Relaxed surfaces of SiPt2 (I4/mmm)

Miller indices refer to the conventional cell with roughly a = 3.9 Å, c = 5.9 Å. A slab's termination, or an adsorbate's site, needn't be the most stable one. Unless it was free, the lattice is the bulk crystal's, which may come from another functional.

A (101) slab (6 Pt and 3 Si atoms), relaxed in RPBE:
9
Lattice="3.9913 0 0 -1.9956 3.6222 0 0 0 22.5472" pbc="T T F"
Pt 0 0.492 7.355
Si 1.996 1.716 7.879
Pt 0 2.892 8.82
Pt 1.996 1.637 10.431
Si 0 2.846 11.274
Pt 0 0.433 12.116
Pt 0 2.801 13.727
Si 0 0.355 14.668
Pt 1.996 1.579 15.192

A (101) slab with H added as an adsorbate (1 H, 18 Pt and 9 Si atoms), relaxed in RPBE with the first 15 atoms held:
28
Lattice="-5.9869 3.6222 0 -5.9869 -3.6222 0 0 0 22.5472" pbc="T T F"
Pt -5.987 -3.13 6.105
Pt -7.983 0.492 6.105
Pt -3.991 0.492 6.105
Si -7.983 -1.907 6.629
Si -3.991 -1.907 6.629
Si -5.987 1.716 6.629
Pt -9.978 -0.73 7.57
Pt -5.987 -0.73 7.57
Pt -1.996 -0.73 7.57
Pt -7.983 -1.985 9.181
Pt -3.991 -1.985 9.181
Pt -5.987 1.637 9.181
Si -9.978 -0.776 10.024
Si -5.987 -0.776 10.024
Si -1.996 -0.776 10.024
Pt -7.982 0.434 10.843
Pt -5.982 -3.19 10.868
Pt -3.996 0.432 10.87
Pt -9.935 -0.833 12.469
Pt -6.033 -0.836 12.47
Pt -1.991 -0.79 12.462
Si -7.981 0.367 13.425
Si -6.031 -3.233 13.467
Si -3.939 0.395 13.451
Pt -4.001 -2.027 13.885
Pt -5.972 1.591 13.889
Pt -7.979 -2.009 14.17
H -2.024 1.169 15.708

A (101) slab with CO added as an adsorbate (1 C, 1 O, 18 Pt and 9 Si atoms), relaxed in RPBE with the first 15 atoms held:
29
Lattice="-5.9869 3.6222 0 -5.9869 -3.6222 0 0 0 22.5472" pbc="T T F"
Pt -5.987 -3.13 6.105
Pt -7.983 0.492 6.105
Pt -3.991 0.492 6.105
Si -7.983 -1.907 6.629
Si -3.991 -1.907 6.629
Si -5.987 1.716 6.629
Pt -9.978 -0.73 7.57
Pt -5.987 -0.73 7.57
Pt -1.996 -0.73 7.57
Pt -7.983 -1.985 9.181
Pt -3.991 -1.985 9.181
Pt -5.987 1.637 9.181
Si -9.978 -0.776 10.024
Si -5.987 -0.776 10.024
Si -1.996 -0.776 10.024
Pt -6.005 -3.198 10.857
Pt -7.964 0.425 10.857
Pt -3.991 0.451 10.86
Pt -5.916 -0.867 12.479
Pt -2.066 -0.867 12.479
Pt -9.978 -0.736 12.472
Si -5.994 -3.262 13.412
Si -7.975 0.36 13.412
Si -3.991 0.366 13.416
Pt -7.987 -2.036 13.872
Pt -5.981 1.586 13.872
Pt -3.991 -2.039 14.251
C -3.994 -2.098 16.157
O -3.994 -2.139 17.313

A (001) slab (12 Pt and 6 Si atoms), relaxed in RPBE:
18
Lattice="5.6445 0 0 0 5.6445 0 0 0 23.2885" pbc="T T F"
Si 0 0 7.464
Pt 1.442 1.443 8.662
Pt 4.202 1.443 8.662
Pt 1.442 4.201 8.662
Pt 4.202 4.201 8.662
Si 2.822 0 10.106
Si 0 2.822 10.105
Pt 1.411 1.411 11.644
Pt 4.233 1.411 11.644
Pt 1.411 4.233 11.644
Pt 4.233 4.233 11.644
Si 0 0 13.183
Si 2.822 2.822 13.182
Pt 1.442 1.379 14.627
Pt 4.202 1.379 14.627
Pt 1.442 4.265 14.627
Pt 4.202 4.265 14.627
Si 0 2.822 15.824

A (001) slab with H added as an adsorbate (1 H, 12 Pt and 6 Si atoms), relaxed in RPBE with the first 11 atoms held:
19
Lattice="5.6445 0 0 0 5.6445 0 0 0 23.2885" pbc="T T F"
Si 0 0 6.214
Pt 1.442 1.443 7.412
Pt 4.202 1.443 7.412
Pt 1.442 4.201 7.412
Pt 4.202 4.201 7.412
Si 2.822 0 8.856
Si 0 2.822 8.855
Pt 1.411 1.411 10.394
Pt 4.233 1.411 10.394
Pt 1.411 4.233 10.394
Pt 4.233 4.233 10.394
Si 0 0 11.957
Si 2.822 2.822 11.964
Pt 1.444 1.374 13.415
Pt 4.201 1.374 13.415
Pt 1.443 4.271 13.415
Pt 4.201 4.272 13.416
Si 0 2.823 14.647
H 0 2.823 16.148

A (001) slab with H added as an adsorbate (1 H, 12 Pt and 6 Si atoms), relaxed in RPBE with the first 11 atoms held:
19
Lattice="5.6445 0 0 0 5.6445 0 0 0 23.2885" pbc="T T F"
Si 0 0 6.214
Pt 1.442 1.443 7.412
Pt 4.202 1.443 7.412
Pt 1.442 4.201 7.412
Pt 4.202 4.201 7.412
Si 2.822 0 8.856
Si 0 2.822 8.855
Pt 1.411 1.411 10.394
Pt 4.233 1.411 10.394
Pt 1.411 4.233 10.394
Pt 4.233 4.233 10.394
Si 0.005 0 11.923
Si 2.843 2.822 11.912
Pt 1.444 1.408 13.413
Pt 4.218 1.39 13.371
Pt 1.443 4.237 13.413
Pt 4.217 4.256 13.371
H 1.96 0 14.346
Si 5.608 2.823 14.659

A (001) slab with CO added as an adsorbate (1 C, 1 O, 12 Pt and 6 Si atoms), relaxed in RPBE with the first 11 atoms held:
20
Lattice="5.6445 0 0 0 5.6445 0 0 0 23.2885" pbc="T T F"
Si 0 0 6.214
Pt 1.442 1.443 7.412
Pt 4.202 1.443 7.412
Pt 1.442 4.201 7.412
Pt 4.202 4.201 7.412
Si 2.822 0 8.856
Si 0 2.822 8.855
Pt 1.411 1.411 10.394
Pt 4.233 1.411 10.394
Pt 1.411 4.233 10.394
Pt 4.233 4.233 10.394
Si 5.642 0 11.892
Si 2.843 2.822 11.895
Pt 4.225 1.391 13.343
Pt 4.226 4.252 13.343
Pt 1.441 1.39 13.467
Pt 1.441 4.255 13.469
Si 5.533 2.822 14.713
C 1.969 0.001 14.922
O 2.219 0.002 16.069

A (001) slab with CO added as an adsorbate (1 C, 1 O, 12 Pt and 6 Si atoms), relaxed in RPBE with the first 11 atoms held:
20
Lattice="5.6445 0 0 0 5.6445 0 0 0 23.2885" pbc="T T F"
Si 0 0 6.214
Pt 1.442 1.443 7.412
Pt 4.202 1.443 7.412
Pt 1.442 4.201 7.412
Pt 4.202 4.201 7.412
Si 2.822 0 8.856
Si 0 2.822 8.855
Pt 1.411 1.411 10.394
Pt 4.233 1.411 10.394
Pt 1.411 4.233 10.394
Pt 4.233 4.233 10.394
Si 0 0 11.904
Si 2.822 2.822 11.898
Pt 1.427 1.395 13.427
Pt 4.217 1.395 13.428
Pt 1.428 4.249 13.427
Pt 4.217 4.249 13.428
C 2.827 -0.001 14.604
Si 0.001 2.822 14.752
O 2.825 0 15.8

A (001) slab with CO added as an adsorbate (1 C, 1 O, 12 Pt and 6 Si atoms), relaxed in RPBE with the first 11 atoms held:
20
Lattice="5.6445 0 0 0 5.6445 0 0 0 23.2885" pbc="T T F"
Si 0 0 6.214
Pt 1.442 1.443 7.412
Pt 4.202 1.443 7.412
Pt 1.442 4.201 7.412
Pt 4.202 4.201 7.412
Si 2.822 0 8.856
Si 0 2.822 8.855
Pt 1.411 1.411 10.394
Pt 4.233 1.411 10.394
Pt 1.411 4.233 10.394
Pt 4.233 4.233 10.394
Si 0.001 0.017 11.898
Si 2.822 2.821 11.884
Pt 1.431 1.406 13.339
Pt 4.213 1.406 13.339
Pt 1.434 4.267 13.474
Pt 4.208 4.267 13.475
Si 5.644 2.704 14.707
C 2.823 4.768 14.939
O 2.821 5.022 16.085
